Relaxed surfaces of Ti4GeSi7 (P-1)

Miller indices refer to the conventional cell with roughly a = 7.2 Å, b = 7.9 Å, c = 8.0 Å, alpha = 89.8°, beta = 63.2°, gamma = 63.0°. A slab's termination, or an adsorbate's site, needn't be the most stable one. Unless it was free, the lattice is the bulk crystal's, which may come from another functional.

A (010) slab (4 Ge, 28 Si and 16 Ti atoms), relaxed in RPBE:
48
Lattice="7.2252 0 0 3.6135 7.1684 0 0 0 26.9443" pbc="T T F"
Ge 6.321 6.271 7.356
Si 2.709 2.684 7.558
Si 6.322 2.69 7.56
Si 9.935 6.27 7.573
Ti 0.895 0.904 8.029
Ti 4.523 0.907 8.029
Ti 4.507 4.467 8.031
Ti 8.137 4.467 8.026
Si 2.709 0.895 10.009
Si 6.322 0.896 10.015
Si 4.515 2.684 10.018
Si 8.129 2.686 10.021
Si 2.702 4.479 10.014
Si 6.33 4.478 10.006
Si 4.515 6.274 10.005
Si 8.129 6.273 10.009
Ti 2.69 2.677 12.041
Ti 6.342 2.68 12.032
Ti 6.342 6.279 12.039
Ti 9.916 6.28 12.028
Si 0.916 0.882 12.617
Si 4.503 0.906 12.619
Ge 4.515 4.48 12.621
Si 8.129 4.48 12.687
Si 2.709 0.895 14.257
Ge 6.323 0.896 14.323
Si 2.697 4.494 14.327
Si 6.335 4.47 14.325
Ti 4.496 2.696 14.912
Ti 8.148 2.698 14.903
Ti 4.536 6.264 14.916
Ti 8.11 6.265 14.905
Si 0.911 0.897 16.931
Si 4.508 0.898 16.938
Si 2.709 2.69 16.923
Si 6.323 2.692 16.926
Si 4.517 4.479 16.93
Si 8.129 4.48 16.935
Si 6.323 6.271 16.935
Si 9.937 6.27 16.939
Ti 2.702 0.908 18.918
Ti 6.331 0.909 18.913
Ti 2.718 4.471 18.915
Ti 6.315 4.468 18.915
Si 4.517 2.686 19.384
Si 8.129 2.692 19.386
Si 4.516 6.274 19.371
Ge 8.13 6.273 19.588

A (010) slab with C added as an adsorbate (1 C, 4 Ge, 28 Si and 16 Ti atoms), relaxed in RPBE with the first 32 atoms held:
49
Lattice="7.2252 0 0 -3.6117 7.1684 0 0 0 26.9443" pbc="T T F"
Ge -0.904 6.271 6.106
Si -0.904 2.69 6.31
Si 2.709 2.684 6.308
Si 2.71 6.27 6.323
Ti 0.895 0.904 6.779
Ti 4.523 0.907 6.779
Ti 0.911 4.467 6.776
Ti 4.507 4.467 6.781
Si 2.709 0.895 8.759
Si 6.322 0.896 8.765
Si 0.904 2.686 8.771
Si 4.515 2.684 8.768
Si -0.895 4.478 8.756
Si 2.702 4.479 8.764
Si -2.71 6.274 8.755
Si 0.904 6.273 8.759
Ti -0.883 2.68 10.782
Ti 2.69 2.677 10.791
Ti -0.883 6.279 10.789
Ti 2.691 6.28 10.778
Si 0.916 0.882 11.367
Si 4.503 0.906 11.369
Si 0.904 4.48 11.437
Ge 4.515 4.48 11.371
Si 2.709 0.895 13.007
Ge 6.323 0.896 13.073
Si -0.89 4.47 13.075
Si 2.697 4.494 13.077
Ti 0.923 2.698 13.653
Ti 4.496 2.696 13.662
Ti -2.689 6.264 13.666
Ti 0.885 6.265 13.655
Si 0.912 0.896 15.656
Si 4.508 0.895 15.691
Si -0.903 2.701 15.698
Si 2.709 2.699 15.694
Si 0.903 4.481 15.699
Si 4.516 4.479 15.691
Si -0.902 6.264 15.708
Si 2.71 6.264 15.713
Ti 2.708 0.912 17.673
Ti 6.323 0.912 17.668
Ti -0.914 4.467 17.687
Ti 2.72 4.468 17.687
Si 4.516 2.697 18.098
Ge 0.904 6.26 18.291
Si 0.901 2.659 18.549
Si -2.712 6.302 18.552
C 0.902 0.895 18.957

A (010) slab with C added as an adsorbate (1 C, 4 Ge, 28 Si and 16 Ti atoms), relaxed in RPBE with the first 32 atoms held:
49
Lattice="7.2252 0 0 -3.6117 7.1684 0 0 0 26.9443" pbc="T T F"
Ge -0.904 6.271 6.106
Si -0.904 2.69 6.31
Si 2.709 2.684 6.308
Si 2.71 6.27 6.323
Ti 0.895 0.904 6.779
Ti 4.523 0.907 6.779
Ti 0.911 4.467 6.776
Ti 4.507 4.467 6.781
Si 2.709 0.895 8.759
Si 6.322 0.896 8.765
Si 0.904 2.686 8.771
Si 4.515 2.684 8.768
Si -0.895 4.478 8.756
Si 2.702 4.479 8.764
Si -2.71 6.274 8.755
Si 0.904 6.273 8.759
Ti -0.883 2.68 10.782
Ti 2.69 2.677 10.791
Ti -0.883 6.279 10.789
Ti 2.691 6.28 10.778
Si 0.916 0.882 11.367
Si 4.503 0.906 11.369
Si 0.904 4.48 11.437
Ge 4.515 4.48 11.371
Si 2.709 0.895 13.007
Ge 6.323 0.896 13.073
Si -0.89 4.47 13.075
Si 2.697 4.494 13.077
Ti 0.923 2.698 13.653
Ti 4.496 2.696 13.662
Ti -2.689 6.264 13.666
Ti 0.885 6.265 13.655
Si 0.911 0.899 15.692
Si 4.507 0.897 15.665
Si -0.9 2.698 15.703
Si 2.707 2.697 15.698
Si 0.904 4.484 15.704
Si 4.517 4.482 15.701
Si -0.899 6.266 15.71
Si 2.707 6.266 15.716
Ti 2.714 0.912 17.682
Ti 6.318 0.913 17.677
Ti -0.917 4.479 17.68
Ti 2.724 4.481 17.68
Si 0.903 2.704 18.067
Si -2.709 6.287 18.115
Si 4.517 2.704 18.544
Ge 0.906 6.231 18.845
C 4.517 0.958 18.961

A (010) slab (4 Ge, 28 Si and 16 Ti atoms), relaxed in RPBE with the first 32 atoms held:
48
Lattice="7.2252 0 0 -3.6117 7.1684 0 0 0 26.9443" pbc="T T F"
Ge -0.904 6.271 6.106
Si -0.904 2.69 6.31
Si 2.709 2.684 6.308
Si 2.71 6.27 6.323
Ti 0.895 0.904 6.779
Ti 4.523 0.907 6.779
Ti 0.911 4.467 6.776
Ti 4.507 4.467 6.781
Si 2.709 0.895 8.759
Si 6.322 0.896 8.765
Si 0.904 2.686 8.771
Si 4.515 2.684 8.768
Si -0.895 4.478 8.756
Si 2.702 4.479 8.764
Si -2.71 6.274 8.755
Si 0.904 6.273 8.759
Ti -0.883 2.68 10.782
Ti 2.69 2.677 10.791
Ti -0.883 6.279 10.789
Ti 2.691 6.28 10.778
Si 0.916 0.882 11.367
Si 4.503 0.906 11.369
Si 0.904 4.48 11.437
Ge 4.515 4.48 11.371
Si 2.709 0.895 13.007
Ge 6.323 0.896 13.073
Si -0.89 4.47 13.075
Si 2.697 4.494 13.077
Ti 0.923 2.698 13.653
Ti 4.496 2.696 13.662
Ti -2.689 6.264 13.666
Ti 0.885 6.265 13.655
Si 0.912 0.896 15.675
Si 4.507 0.896 15.682
Si -0.902 2.69 15.679
Si 2.709 2.688 15.675
Si 0.904 4.478 15.679
Si 4.517 4.478 15.674
Si -0.903 6.27 15.687
Si 2.711 6.268 15.691
Ti 2.702 0.904 17.668
Ti 6.33 0.903 17.663
Ti -0.911 4.465 17.664
Ti 2.719 4.468 17.664
Si 0.903 2.688 18.117
Si 4.517 2.681 18.124
Si -2.709 6.27 18.106
Ge 0.905 6.268 18.322
